Relaxed point defects in TmH3C3O6 (R3m)

Each is one defect in a periodic cell, named by the atoms that it adds and removes. Nearby atoms may have rearranged, and its site needn't be the most stable one. Unless it was free, the lattice is the bulk crystal's, which may come from another functional.

One interstitial H atom (C21H22O42Tm7, charge +1), loosely relaxed in r2SCAN:
92
Lattice="10.2461 0 0 5.123 -8.8734 0 5.123 -2.9578 -9.1201" pbc="T T T"
Tm 5.183 -2.975 -9.048
H 7.767 -7.318 -8.557
H 12.723 -7.322 -8.551
H 10.126 -2.999 -8.579
O 10.264 -7.398 -8.502
O 8.986 -5.18 -8.499
O 11.546 -5.162 -8.509
C 10.289 -8.651 -8.286
C 7.9 -4.56 -8.281
C 12.634 -4.549 -8.276
O 13.414 -10.064 -7.906
O 17.381 -10.013 -7.921
Tm 15.394 -8.849 -7.852
O 15.436 -6.546 -7.885
O 11.562 -11.089 -7.173
O 19.228 -11.061 -7.215
H 10.286 -8.969 -7.238
H 7.608 -4.419 -7.234
H 12.883 -4.362 -7.227
O 15.383 -4.433 -7.151
C 12.667 -10.488 -6.985
C 18.148 -10.427 -7.009
C 15.349 -5.692 -6.966
O 8.267 -7.079 -6.579
O 12.261 -7.025 -6.614
O 10.274 -3.599 -6.604
Tm 10.26 -5.903 -6.54
H 17.878 -10.238 -5.965
O 14.087 -8.159 -5.981
O 15.413 -10.351 -5.887
H 12.966 -10.333 -5.943
H 15.236 -6.032 -5.931
O 16.652 -8.092 -5.85
C 12.946 -7.654 -5.776
C 7.511 -7.482 -5.661
C 10.284 -2.736 -5.691
O 10.232 -9.488 -5.269
O 7.12 -4.103 -5.289
O 13.333 -4.01 -5.294
Tm 5.126 -2.925 -5.219
H 12.518 -7.809 -4.782
H 7.8 -7.31 -4.619
O 11.567 -5.181 -4.562
O 8.978 -5.147 -4.61
H 10.282 -3.068 -4.647
O 10.276 -7.377 -4.525
C 7.888 -4.524 -4.389
C 12.598 -4.452 -4.379
C 10.211 -8.638 -4.344
O 17.427 -10.031 -3.984
Tm 15.436 -8.924 -3.958
O 13.369 -9.901 -3.934
O 14.917 -6.605 -3.908
H 13.143 -6.81 -3.368
H 10.156 -8.982 -3.306
O 5.128 -4.476 -3.344
H 7.617 -4.36 -3.34
H 12.851 -4.224 -3.337
O 3.886 -2.218 -3.26
O 6.447 -2.21 -3.308
C 5.037 -5.702 -3.08
C 2.799 -1.591 -3.062
C 7.521 -1.587 -3.06
O 8.209 -6.971 -2.691
O 10.196 -3.568 -2.687
O 12.467 -6.897 -2.638
Tm 10.169 -5.827 -2.625
O 6.392 -8.102 -2.051
H 5.249 -6.012 -2.049
H 7.827 -1.523 -2.009
H 2.502 -1.424 -2.02
O 10.278 -1.447 -1.999
O 14.098 -8.15 -1.792
C 7.468 -7.475 -1.807
C 10.246 -2.695 -1.778
C 13.044 -7.551 -1.631
O 3.168 -4.13 -1.383
O 7.125 -4.122 -1.388
O 5.182 -0.66 -1.383
Tm 5.156 -2.957 -1.284
H 7.756 -7.366 -0.754
O 10.283 -7.383 -0.775
H 12.523 -7.472 -0.676
O 8.975 -5.156 -0.678
O 11.544 -5.16 -0.713
H 10.261 -3.02 -0.731
C 10.225 -8.63 -0.513
C 7.882 -4.538 -0.474
C 12.63 -4.537 -0.486
O 5.192 -6.571 -0.069
O 2.03 -1.143 -0.066
O 8.308 -1.196 -0.048

One interstitial H atom (C21H22O42Tm7, charge -1), loosely relaxed in r2SCAN:
92
Lattice="10.2461 0 0 5.123 -8.8734 0 5.123 -2.9578 -9.1201" pbc="T T T"
Tm 5.135 -2.979 -9.105
H 7.787 -7.373 -8.563
O 10.249 -7.42 -8.535
H 12.724 -7.372 -8.547
O 8.975 -5.198 -8.496
O 11.546 -5.203 -8.495
H 10.25 -3.114 -8.547
C 10.246 -8.668 -8.29
C 7.891 -4.579 -8.277
C 12.629 -4.582 -8.278
O 17.369 -10.06 -7.893
O 13.382 -10.046 -7.885
O 15.381 -6.587 -7.867
Tm 15.381 -8.902 -7.826
O 11.541 -11.113 -7.209
O 19.211 -11.123 -7.201
H 10.245 -8.966 -7.235
H 7.62 -4.402 -7.23
H 12.907 -4.414 -7.232
O 15.38 -4.471 -7.145
C 12.615 -10.481 -6.984
C 18.131 -10.496 -6.987
C 15.397 -5.726 -6.943
O 8.272 -7.069 -6.603
O 12.23 -7.077 -6.593
O 10.259 -3.632 -6.572
Tm 10.257 -5.924 -6.532
O 16.68 -8.159 -5.951
O 15.373 -10.367 -5.919
H 12.883 -10.309 -5.935
H 17.852 -10.327 -5.942
O 14.081 -8.138 -5.934
H 15.429 -6.063 -5.892
C 7.502 -7.521 -5.712
C 13.021 -7.484 -5.7
C 10.236 -2.737 -5.681
O 10.259 -9.552 -5.289
O 7.194 -4.069 -5.307
O 13.331 -4.084 -5.277
Tm 5.135 -3.022 -5.145
H 7.758 -7.359 -4.66
H 12.786 -7.271 -4.651
O 10.249 -7.419 -4.617
O 8.961 -5.216 -4.572
O 11.519 -5.186 -4.563
H 10.207 -3.041 -4.629
C 10.262 -8.671 -4.391
C 7.861 -4.6 -4.383
C 12.536 -4.442 -4.368
O 13.393 -9.962 -3.987
O 17.379 -9.946 -3.985
O 15.552 -6.621 -3.982
Tm 15.407 -8.748 -3.906
H 7.491 -4.525 -3.358
H 10.273 -8.982 -3.342
H 13.869 -5.704 -3.311
O 5.156 -4.35 -3.346
H 12.708 -4.098 -3.346
O 6.449 -2.191 -3.294
O 3.838 -2.148 -3.283
C 4.719 -5.681 -3.148
C 7.531 -1.557 -3.085
C 2.762 -1.508 -3.074
O 12.176 -7.179 -2.659
O 8.256 -7.125 -2.662
O 10.222 -3.63 -2.667
Tm 10.234 -5.949 -2.614
H 4.892 -5.936 -2.096
O 14.07 -8.15 -1.965
O 10.259 -1.5 -1.97
H 7.819 -1.42 -2.039
H 2.479 -1.345 -2.03
O 6.41 -8.151 -1.915
C 12.96 -7.573 -1.754
C 10.242 -2.751 -1.762
C 7.473 -7.484 -1.74
O 3.074 -4.069 -1.398
O 7.175 -4.115 -1.387
Tm 5.143 -3.042 -1.427
O 5.143 -0.687 -1.383
O 10.231 -7.44 -0.667
H 12.679 -7.412 -0.709
H 7.733 -7.237 -0.707
O 8.987 -5.202 -0.665
O 11.533 -5.208 -0.688
H 10.243 -3.079 -0.717
C 10.248 -8.698 -0.47
C 7.902 -4.567 -0.469
C 12.607 -4.556 -0.486
O 5.124 -6.606 -0.051
O 1.992 -1.198 -0.057
O 8.275 -1.194 -0.06

One interstitial C atom (C22H21O42Tm7, charge +2), loosely relaxed in r2SCAN:
92
Lattice="10.2461 0 0 5.123 -8.8734 0 5.123 -2.9578 -9.1201" pbc="T T T"
O 13.381 -4.182 -9.118
Tm 5.152 -3.007 -9.032
H 12.739 -7.369 -8.556
H 7.735 -7.313 -8.594
H 10.117 -2.992 -8.572
O 10.238 -7.414 -8.477
O 8.969 -5.187 -8.499
O 11.526 -5.202 -8.394
C 10.232 -8.674 -8.284
C 7.865 -4.594 -8.263
C 12.604 -4.546 -8.204
O 17.455 -10.132 -8.018
Tm 15.511 -8.976 -7.951
O 13.435 -10.056 -7.88
O 15.251 -6.672 -7.808
O 11.577 -11.116 -7.196
O 19.28 -11.101 -7.178
H 10.223 -9.004 -7.24
H 7.571 -4.481 -7.212
H 12.85 -4.304 -7.164
O 15.345 -4.528 -7.139
C 12.699 -10.563 -6.988
C 18.175 -10.491 -7.046
C 15.384 -5.774 -6.925
O 8.177 -7.061 -6.602
O 10.072 -3.595 -6.622
O 12.063 -7.013 -6.472
Tm 10.03 -5.834 -6.526
C 12.988 -7.651 -6.185
H 17.845 -10.277 -6.028
O 13.93 -8.285 -5.956
O 16.644 -8.246 -5.968
H 13.02 -10.509 -5.94
O 15.43 -10.375 -5.895
H 15.533 -6.098 -5.886
C 7.435 -7.567 -5.714
C 10.12 -2.74 -5.702
O 10.334 -9.457 -5.263
O 7.021 -4.142 -5.266
O 13.262 -3.861 -5.214
Tm 5.119 -2.866 -5.196
H 7.694 -7.415 -4.658
H 9.996 -3.073 -4.665
H 13.544 -5.965 -4.622
O 8.864 -5.195 -4.585
O 11.454 -5.036 -4.609
O 10.3 -7.346 -4.522
C 7.748 -4.615 -4.361
C 12.368 -4.175 -4.388
C 10.325 -8.607 -4.335
O 7.316 -10.056 -3.957
O 15.069 -7.158 -4.015
O 13.477 -10.062 -3.929
Tm 15.546 -9.18 -3.779
C 14.066 -6.351 -3.752
H 12.399 -3.749 -3.383
H 10.349 -8.956 -3.296
H 7.438 -4.532 -3.316
O 5.093 -4.378 -3.292
O 6.489 -2.24 -3.287
O 4.018 -2.17 -3.179
C 7.59 -1.673 -3.045
C 2.927 -1.558 -3.003
O 12.858 -6.879 -2.917
C 4.559 -5.408 -2.871
O 8.211 -7.074 -2.685
Tm 10.117 -5.86 -2.677
O 10.091 -3.624 -2.653
H 7.884 -1.589 -1.992
H 2.607 -1.369 -1.972
O 6.442 -8.211 -1.929
C 13.155 -7.609 -1.867
H 4.809 -5.817 -1.88
O 10.333 -1.57 -1.854
O 14.17 -8.299 -1.806
C 7.46 -7.481 -1.754
C 10.191 -2.818 -1.69
O 3.145 -4.074 -1.412
O 7.122 -4.15 -1.362
O 5.298 -0.676 -1.351
Tm 5.2 -2.928 -1.222
H 12.441 -7.545 -1.049
O 10.318 -7.4 -0.799
O 11.574 -5.217 -0.781
H 7.703 -7.212 -0.722
O 8.969 -5.222 -0.689
H 10.151 -3.182 -0.66
C 10.27 -8.642 -0.505
C 7.891 -4.589 -0.475
C 12.623 -4.537 -0.531
O 5.122 -6.584 -0.075
O 1.994 -1.183 -0.035

One interstitial C atom (C22H21O42Tm7, charge +3, atomic moments summing to 0.8 μB), loosely relaxed in r2SCAN:
92
Lattice="10.2461 0 0 5.123 -8.8734 0 5.123 -2.9578 -9.1201" pbc="T T T"
Tm 5.173 -3.057 -9.033
H 7.729 -7.288 -8.616
H 10.016 -2.996 -8.603
H 12.792 -7.276 -8.522
O 8.962 -5.219 -8.511
O 10.3 -7.403 -8.402
O 11.518 -5.171 -8.386
C 10.304 -8.658 -8.268
C 7.86 -4.613 -8.294
C 12.604 -4.526 -8.203
O 13.48 -10.222 -7.96
O 17.476 -10.083 -8.04
Tm 15.515 -8.981 -7.988
O 15.379 -6.65 -7.851
O 11.571 -11.136 -7.218
O 19.29 -11.082 -7.206
H 10.328 -9.058 -7.244
H 7.543 -4.514 -7.248
O 15.347 -4.511 -7.165
H 12.854 -4.273 -7.167
C 18.192 -10.455 -7.072
C 12.726 -10.626 -7.04
C 15.39 -5.76 -6.956
O 8.157 -7.089 -6.603
O 10.063 -3.604 -6.633
Tm 10.034 -5.836 -6.499
O 13.904 -8.356 -6.28
C 13.064 -7.555 -6.278
O 12.244 -6.736 -6.282
H 13.042 -10.525 -5.994
H 17.873 -10.237 -6.05
O 15.464 -10.388 -5.915
O 16.608 -8.214 -5.892
H 15.431 -6.085 -5.906
C 7.426 -7.551 -5.683
C 10.103 -2.747 -5.719
O 10.348 -9.436 -5.309
O 6.973 -4.198 -5.265
Tm 5.151 -2.848 -5.269
O 13.314 -3.907 -5.166
H 9.933 -3.068 -4.684
H 7.718 -7.378 -4.64
O 10.322 -7.327 -4.557
O 8.861 -5.185 -4.604
O 11.433 -4.964 -4.543
C 10.345 -8.589 -4.376
C 7.746 -4.611 -4.368
C 12.345 -4.094 -4.377
H 13.434 -5.717 -4.253
O 14.653 -7.287 -4.114
O 7.406 -10.027 -3.965
O 13.467 -10.021 -3.957
Tm 15.591 -9.217 -3.862
C 13.872 -6.425 -3.564
H 12.304 -3.537 -3.44
H 10.372 -8.947 -3.34
H 7.475 -4.481 -3.316
O 6.502 -2.272 -3.334
O 4.056 -2.251 -3.197
O 5.185 -4.635 -3.149
C 7.595 -1.684 -3.088
C 3.005 -1.563 -3.016
O 12.731 -6.896 -2.76
O 8.221 -7.016 -2.717
Tm 10.111 -5.841 -2.678
C 4.594 -5.547 -2.636
O 10.048 -3.592 -2.648
O 6.388 -8.11 -2.063
H 7.897 -1.628 -2.035
H 2.706 -1.342 -1.984
O 10.342 -1.529 -1.902
C 13.048 -7.727 -1.769
C 7.465 -7.48 -1.824
O 14.159 -8.223 -1.701
C 10.184 -2.774 -1.703
H 4.829 -5.988 -1.593
O 3.226 -4.179 -1.426
O 5.269 -0.668 -1.374
O 7.132 -4.121 -1.324
Tm 5.233 -2.888 -1.187
H 12.263 -7.863 -1.041
O 10.296 -7.395 -0.806
H 7.74 -7.348 -0.771
O 11.578 -5.202 -0.808
O 8.97 -5.213 -0.658
H 10.173 -3.121 -0.665
C 10.21 -8.637 -0.525
C 12.644 -4.561 -0.549
C 7.915 -4.548 -0.443
O 5.165 -6.539 -0.099
O 2.019 -1.18 -0.081
O 8.265 -1.237 -0.005

One interstitial C atom (C22H21O42Tm7, charge +1, atomic moments summing to 0.7 μB), loosely relaxed in r2SCAN:
92
Lattice="10.2461 0 0 5.123 -8.8734 0 5.123 -2.9578 -9.1201" pbc="T T T"
Tm 20.41 -11.808 -9.07
H 12.595 -7.54 -8.53
H 7.735 -7.349 -8.457
H 10.334 -3.034 -8.541
O 11.492 -5.169 -8.378
O 8.928 -5.14 -8.447
O 10.299 -7.385 -8.342
C 7.816 -4.549 -8.25
C 10.221 -8.655 -8.215
C 12.536 -4.454 -8.213
O 13.472 -10.482 -7.977
O 17.364 -10.164 -7.906
Tm 15.412 -9.058 -7.921
O 15.049 -6.747 -7.753
O 15.222 -4.557 -7.285
O 11.478 -11.152 -7.192
H 10.171 -9.035 -7.191
H 7.515 -4.419 -7.203
H 12.825 -4.242 -7.181
O 19.235 -11.079 -7.119
C 15.559 -5.766 -7.143
C 12.691 -10.803 -7.045
C 18.107 -10.522 -6.955
O 8.234 -7.041 -6.552
O 10.155 -3.554 -6.552
Tm 10.096 -5.796 -6.47
O 13.477 -8.539 -6.443
H 6.101 -5.965 -6.412
C 13.004 -7.494 -6.266
O 12.448 -6.478 -6.191
H 13.048 -10.778 -6.012
O 16.664 -8.23 -6.032
H 17.779 -10.353 -5.925
O 15.339 -10.32 -5.832
C 7.476 -7.621 -5.721
C 10.163 -2.7 -5.632
O 10.305 -9.471 -5.245
O 6.96 -4.151 -5.217
O 13.196 -3.831 -5.166
H 14.589 -5.431 -5.12
Tm 5.07 -2.844 -5.112
H 7.741 -7.569 -4.657
O 10.299 -7.322 -4.641
O 8.854 -5.149 -4.572
H 10.113 -3.045 -4.593
O 14.65 -7.35 -4.512
O 11.415 -4.994 -4.461
C 10.283 -8.564 -4.373
C 14.83 -6.116 -4.3
C 7.757 -4.558 -4.326
C 12.484 -4.342 -4.256
O 8.276 -1.314 -3.958
O 17.358 -10.124 -3.907
Tm 15.361 -9.198 -3.69
H 10.246 -8.855 -3.315
H 7.504 -4.399 -3.273
H 12.801 -4.231 -3.212
O 6.364 -2.179 -3.233
O 3.887 -2.127 -3.165
C 4.972 -5.523 -3.1
O 5.093 -4.249 -3.108
C 2.756 -1.608 -2.971
C 7.469 -1.609 -3.032
O 8.25 -7.124 -2.714
O 12.255 -7.108 -2.741
Tm 10.247 -5.934 -2.601
O 10.13 -3.627 -2.561
H 5.122 -6.08 -2.177
O 6.37 -8.134 -2.024
H 7.73 -1.373 -1.995
O 14.063 -8.18 -1.945
H 2.432 -1.474 -1.933
C 7.495 -7.57 -1.811
C 13.024 -7.453 -1.808
O 10.182 -1.554 -1.764
C 10.101 -2.816 -1.607
O 5.157 -0.668 -1.357
O 3.126 -4.092 -1.275
O 7.143 -4.07 -1.316
Tm 5.134 -2.929 -1.19
H 7.8 -7.477 -0.764
H 12.807 -7.133 -0.787
O 10.307 -7.409 -0.728
O 8.893 -5.301 -0.643
O 11.515 -5.165 -0.634
H 9.997 -3.181 -0.583
C 10.312 -8.657 -0.475
C 7.826 -4.648 -0.44
C 12.601 -4.538 -0.393
O 5.1 -6.511 -0.054
O 1.932 -1.171 -0.032
O 8.102 -1.032 -0.032

O in place of one Tm atom (C21H21O43Tm6, charge -1), loosely relaxed in r2SCAN:
91
Lattice="10.2461 0 0 5.123 -8.8734 0 5.123 -2.9578 -9.1201" pbc="T T T"
O 15.374 -4.16 -8.636
H 7.858 -7.469 -8.505
H 12.634 -7.467 -8.498
H 10.25 -3.07 -8.517
O 10.245 -7.236 -8.41
O 8.951 -5.07 -8.425
O 11.544 -5.076 -8.435
C 10.231 -8.542 -8.342
C 12.707 -4.609 -8.253
C 7.783 -4.616 -8.245
O 13.403 -10.156 -7.87
O 17.339 -10.144 -7.868
O 15.363 -6.616 -7.909
Tm 15.372 -9.015 -7.839
H 10.253 -8.952 -7.324
O 15.363 -4.454 -7.293
H 7.425 -4.472 -7.216
H 13.06 -4.454 -7.224
C 15.354 -5.796 -7.025
O 11.602 -11.122 -6.938
C 12.624 -10.399 -6.888
C 18.13 -10.36 -6.89
O 13.992 -2.258 -6.916
O 8.233 -7.007 -6.572
O 12.256 -7.018 -6.565
O 10.256 -3.57 -6.559
Tm 10.249 -5.875 -6.489
H 17.915 -9.86 -5.95
O 15.378 -10.328 -5.861
H 12.89 -9.968 -5.926
O 14.098 -8.092 -5.918
O 16.633 -8.071 -5.918
H 15.338 -5.96 -5.932
C 7.473 -7.456 -5.678
C 13.014 -7.476 -5.673
C 10.257 -2.708 -5.646
O 13.519 -4.255 -5.27
O 6.975 -4.236 -5.273
O 10.259 -9.442 -5.216
Tm 5.125 -2.836 -5.134
O 8.929 -5.133 -4.655
H 7.751 -7.321 -4.625
O 10.243 -7.311 -4.578
H 12.738 -7.339 -4.619
O 11.561 -5.133 -4.642
H 10.255 -3.036 -4.6
C 7.828 -4.565 -4.402
C 12.666 -4.57 -4.396
C 10.253 -8.555 -4.331
O 17.452 -10.011 -4.05
O 15.365 -6.421 -4.126
O 13.301 -10.027 -4.04
Tm 15.377 -8.838 -3.954
H 7.608 -4.353 -3.35
H 10.258 -8.857 -3.276
H 12.886 -4.351 -3.345
O 5.122 -4.387 -3.195
O 3.859 -2.203 -3.235
O 6.397 -2.206 -3.223
C 5.119 -5.659 -3.124
C 2.772 -1.551 -3.094
C 7.491 -1.569 -3.083
O 8.319 -6.953 -2.653
O 12.172 -6.952 -2.651
O 10.212 -3.745 -2.733
Tm 10.245 -5.902 -2.558
O 10.261 -1.564 -2.364
O 6.443 -8.071 -2.33
O 14.041 -8.082 -2.343
H 5.114 -6.089 -2.119
H 2.442 -1.364 -2.066
H 7.83 -1.391 -2.056
C 10.254 -2.738 -1.962
C 7.448 -7.487 -1.893
C 13.04 -7.499 -1.897
O 3.081 -4.051 -1.328
O 7.153 -4.076 -1.324
Tm 5.123 -2.987 -1.258
O 5.12 -0.671 -1.347
H 10.286 -2.916 -0.887
H 12.904 -7.457 -0.809
H 7.586 -7.435 -0.805
O 10.247 -7.418 -0.662
O 8.96 -5.185 -0.603
O 11.53 -5.176 -0.611
C 10.247 -8.668 -0.443
C 7.856 -4.589 -0.414
C 12.632 -4.579 -0.42
O 5.072 -6.323 -0.198
O 1.89 -1.376 -0.081
O 8.354 -1.367 -0.088

O in place of one Tm atom (C21H21O43Tm6, charge -3), loosely relaxed in r2SCAN:
91
Lattice="10.2461 0 0 5.123 -8.8734 0 5.123 -2.9578 -9.1201" pbc="T T T"
H 12.699 -7.367 -8.453
H 7.763 -7.315 -8.505
C 10.215 -8.636 -8.379
O 10.253 -7.336 -8.388
O 9.051 -5.206 -8.382
C 7.891 -4.618 -8.369
H 10.267 -3.089 -8.414
C 12.599 -4.55 -8.275
O 11.54 -5.226 -8.212
O 17.365 -10.028 -7.865
O 15.351 -6.571 -7.882
O 13.398 -9.989 -7.826
Tm 15.369 -8.877 -7.798
H 10.226 -9.111 -7.394
H 7.493 -4.367 -7.381
H 13.069 -4.039 -7.44
O 11.607 -11.06 -7.04
O 15.408 -4.523 -6.968
O 8.931 -10.946 -6.905
C 18.005 -10.512 -6.874
C 12.67 -10.428 -6.873
C 15.265 -5.763 -6.898
O 8.249 -7.073 -6.567
O 12.21 -7.15 -6.501
Tm 10.226 -5.955 -6.458
O 10.219 -3.625 -6.479
H 17.501 -10.525 -5.914
H 13.006 -10.238 -5.855
O 16.661 -8.146 -5.939
H 15.079 -6.19 -5.918
O 15.368 -10.368 -5.823
O 14.102 -8.113 -5.825
C 7.494 -7.528 -5.678
C 12.974 -7.572 -5.602
C 10.212 -2.743 -5.588
O 13.349 -4.126 -5.258
Tm 5.156 -2.949 -5.255
O 10.401 -9.508 -5.222
O 7.219 -4.026 -5.249
H 12.679 -7.46 -4.556
H 7.763 -7.396 -4.627
O 11.54 -5.224 -4.554
O 10.181 -7.401 -4.548
O 8.954 -5.215 -4.535
H 10.194 -3.048 -4.537
C 10.264 -8.648 -4.325
C 12.621 -4.589 -4.346
C 7.928 -4.493 -4.332
O 7.425 -9.812 -4.086
O 5.604 -6.393 -4.109
O 13.365 -10 -4.019
Tm 15.477 -8.796 -3.978
H 10.226 -8.964 -3.277
O 5.183 -4.372 -3.266
H 12.918 -4.445 -3.3
H 7.674 -4.274 -3.289
O 3.918 -2.227 -3.25
C 5.408 -5.622 -3.141
O 6.471 -2.173 -3.136
C 2.88 -1.498 -3.123
C 7.467 -1.384 -3.069
O 14.073 -7.687 -2.752
O 10.416 -1.656 -2.679
O 8.278 -7.08 -2.571
O 10.21 -3.825 -2.556
O 11.977 -7.169 -2.54
Tm 10.171 -5.989 -2.509
O 6.401 -8.172 -2.157
H 5.412 -6.016 -2.122
H 2.494 -1.369 -2.109
H 7.679 -0.905 -2.115
C 13.115 -7.377 -2.016
C 10.296 -2.689 -1.997
C 7.417 -7.581 -1.766
O 3.116 -4.138 -1.34
O 7.095 -4.14 -1.283
Tm 5.097 -2.991 -1.213
O 5.139 -0.684 -1.245
H 13.263 -7.292 -0.937
H 10.268 -2.606 -0.905
H 7.583 -7.483 -0.687
O 10.189 -7.435 -0.554
O 8.933 -5.204 -0.596
O 11.533 -5.204 -0.617
O 9.034 -0.511 -0.462
C 7.855 -4.574 -0.377
C 12.604 -4.557 -0.421
C 10.244 -8.68 -0.338
O 5.043 -6.358 -0.28
O 8.019 -1.508 -0.309
O 2.134 -1.393 -0.264

O in place of one Tm atom (C21H21O43Tm6, charge -2, atomic moments summing to 0.9 μB), loosely relaxed in r2SCAN:
91
Lattice="10.2461 0 0 5.123 -8.8734 0 5.123 -2.9578 -9.1201" pbc="T T T"
H 7.814 -7.4 -8.46
H 12.682 -7.395 -8.455
O 15.368 -4.016 -8.51
H 10.241 -3.117 -8.493
O 10.251 -7.365 -8.384
O 9.023 -5.213 -8.393
O 11.469 -5.204 -8.395
C 10.251 -8.657 -8.308
C 7.937 -4.526 -8.349
C 12.568 -4.54 -8.342
O 15.374 -6.595 -7.929
Tm 15.368 -9.007 -7.812
O 13.441 -10.17 -7.744
O 17.268 -10.203 -7.744
H 7.561 -4.272 -7.352
H 10.323 -9.048 -7.286
H 12.944 -4.292 -7.344
O 15.369 -4.453 -7.197
C 18.29 -10.211 -6.988
C 15.376 -5.782 -7.019
C 12.461 -10.218 -6.937
O 6.622 -2.344 -6.724
O 13.837 -2.349 -6.692
H 8.381 -9.258 -6.582
O 8.225 -6.989 -6.528
O 12.276 -6.983 -6.529
Tm 10.249 -5.882 -6.485
O 10.236 -3.6 -6.528
H 12.197 -9.307 -6.405
O 15.362 -10.349 -5.854
O 14.115 -8.068 -5.914
O 16.636 -8.082 -5.919
H 15.381 -5.998 -5.943
C 7.448 -7.432 -5.648
C 13.053 -7.422 -5.647
C 10.244 -2.726 -5.629
O 10.242 -9.51 -5.195
O 6.966 -4.374 -5.207
O 13.532 -4.396 -5.202
Tm 5.12 -2.928 -5.082
O 10.246 -7.372 -4.574
H 7.689 -7.275 -4.59
H 12.809 -7.266 -4.59
O 8.958 -5.167 -4.577
O 11.529 -5.162 -4.577
H 10.254 -3.043 -4.581
C 10.245 -8.614 -4.318
C 7.836 -4.623 -4.337
C 12.654 -4.625 -4.335
O 13.248 -10.045 -4.18
O 17.491 -10.037 -4.184
O 15.38 -6.46 -4.079
Tm 15.375 -8.864 -4.002
H 10.248 -8.912 -3.262
H 7.626 -4.37 -3.292
H 12.859 -4.361 -3.291
O 3.837 -2.248 -3.252
O 6.403 -2.249 -3.247
C 2.749 -1.58 -3.183
C 7.493 -1.582 -3.18
C 5.125 -5.709 -3.068
O 5.121 -4.439 -3.13
O 8.347 -7.007 -2.621
O 12.14 -7.008 -2.623
O 10.237 -3.778 -2.607
Tm 10.248 -5.928 -2.536
O 10.247 -1.583 -2.491
O 6.461 -8.123 -2.379
O 14.026 -8.125 -2.395
H 2.377 -1.378 -2.177
H 7.863 -1.377 -2.173
H 5.116 -6.153 -2.068
C 7.452 -7.551 -1.898
C 13.034 -7.561 -1.905
C 10.243 -2.698 -1.941
O 3.089 -4.109 -1.295
O 7.144 -4.124 -1.29
O 5.125 -0.685 -1.331
Tm 5.116 -2.989 -1.191
H 7.56 -7.519 -0.807
H 12.925 -7.544 -0.814
H 10.244 -2.736 -0.848
O 10.238 -7.443 -0.617
O 8.954 -5.222 -0.565
O 11.538 -5.225 -0.565
C 10.242 -8.698 -0.412
C 7.869 -4.587 -0.373
C 12.621 -4.586 -0.377
O 2.21 -1.189 -0.237
O 8.062 -1.217 -0.228
O 5.052 -6.473 -0.141

O in place of one H atom (C21H20O43Tm7, charge +1), relaxed in r2SCAN:
91
Lattice="10.2461 0 0 5.123 -8.8734 0 5.123 -2.9578 -9.1201" pbc="T T T"
Tm 20.415 -11.783 -9.105
O 6.932 -4.004 -8.917
H 7.819 -7.305 -8.608
H 10.251 -3.099 -8.625
O 10.199 -7.316 -8.496
H 12.691 -7.287 -8.547
O 11.443 -5.158 -8.516
C 7.962 -4.597 -8.487
C 10.214 -8.565 -8.282
C 12.529 -4.541 -8.298
O 13.372 -10.058 -7.857
O 17.338 -9.995 -7.885
O 15.39 -6.535 -7.85
Tm 15.363 -8.849 -7.786
O 8.254 -4.795 -7.267
O 19.177 -11.058 -7.205
H 10.203 -8.891 -7.227
H 12.802 -4.365 -7.246
O 11.482 -11.021 -7.128
O 15.288 -4.417 -7.127
C 18.092 -10.43 -6.982
C 12.615 -10.484 -6.945
C 15.367 -5.669 -6.937
O 12.211 -7.047 -6.576
O 10.474 -3.565 -6.555
O 8.361 -7.295 -6.518
Tm 10.199 -5.871 -6.441
H 12.948 -10.374 -5.902
O 15.367 -10.321 -5.868
H 17.821 -10.271 -5.933
O 14.062 -8.111 -5.895
O 16.635 -8.122 -5.861
H 15.405 -6.01 -5.893
C 12.977 -7.489 -5.678
C 10.321 -2.699 -5.66
C 7.512 -7.575 -5.639
O 10.211 -9.474 -5.279
O 13.306 -4.063 -5.29
Tm 5.063 -2.924 -5.271
O 7.099 -4.079 -5.234
H 7.752 -7.352 -4.587
H 12.7 -7.333 -4.628
O 8.952 -5.162 -4.552
H 10.261 -3.028 -4.612
O 10.242 -7.361 -4.53
O 11.504 -5.167 -4.55
C 10.248 -8.616 -4.361
C 7.873 -4.531 -4.358
C 12.589 -4.534 -4.37
O 13.388 -10.014 -3.984
O 17.366 -10.005 -3.963
O 15.375 -6.583 -3.975
Tm 15.372 -8.867 -3.897
O 5.135 -4.441 -3.352
H 10.297 -8.966 -3.315
H 7.589 -4.366 -3.297
H 12.91 -4.405 -3.328
O 3.831 -2.204 -3.275
O 6.417 -2.221 -3.347
C 5.113 -5.686 -3.1
C 2.744 -1.576 -3.058
C 7.486 -1.579 -3.104
O 12.245 -7.049 -2.668
O 8.257 -7.072 -2.632
Tm 10.264 -5.899 -2.556
O 10.247 -3.596 -2.644
O 14.077 -8.117 -1.965
H 5.082 -5.981 -2.039
O 10.234 -1.466 -1.959
H 2.461 -1.424 -2.014
H 7.736 -1.406 -2.045
O 6.398 -8.111 -1.944
C 12.993 -7.487 -1.758
C 7.482 -7.49 -1.73
C 10.238 -2.716 -1.74
O 3.206 -4.365 -1.454
O 5.373 -0.565 -1.474
O 7.147 -4.136 -1.404
Tm 5.173 -2.987 -1.45
O 10.24 -7.366 -0.665
H 7.756 -7.315 -0.678
H 12.706 -7.326 -0.712
O 11.518 -5.159 -0.658
H 10.237 -3.035 -0.69
O 8.968 -5.164 -0.624
C 10.323 -8.624 -0.531
C 12.653 -4.607 -0.515
C 7.885 -4.536 -0.459
O 3.676 -2.096 -0.209
O 5.122 -6.501 -0.051
O 8.191 -1.161 -0.071
